Relaxed crystal structures

Hf4Fe3Cu (P4/mmm), relaxed in r2SCAN:
{"group": "P4/mmm", "cell": {"a": 3.167, "c": 12.668}, "sites": [["Hf", "2g", 0, 0, 0.1223], ["Hf", "2g", 0, 0, 0.3668], ["Fe", "1c", 0.5, 0.5, 0], ["Fe", "2h", 0.5, 0.5, 0.2484], ["Cu", "1d", 0.5, 0.5, 0.5]]}

Hf2TcFe3 (P63/mmc), relaxed in r2SCAN:
{"group": "P6_3/mmc", "cell": {"a": 4.999, "c": 8.309}, "sites": [["Hf", "4f", "1/3", "2/3", 0.0647], ["Tc", "2a", 0, 0, 0], ["Fe", "6h", 0.8284, 0.6568, 0.25]]}

Hf2Fe3Cu (P63/mmc), relaxed in r2SCAN:
{"group": "P6_3/mmc", "cell": {"a": 4.944, "c": 8.144}, "sites": [["Hf", "4f", "1/3", "2/3", 0.0638], ["Cu", "2a", 0, 0, 0], ["Fe", "6h", 0.8296, 0.6592, 0.25]]}
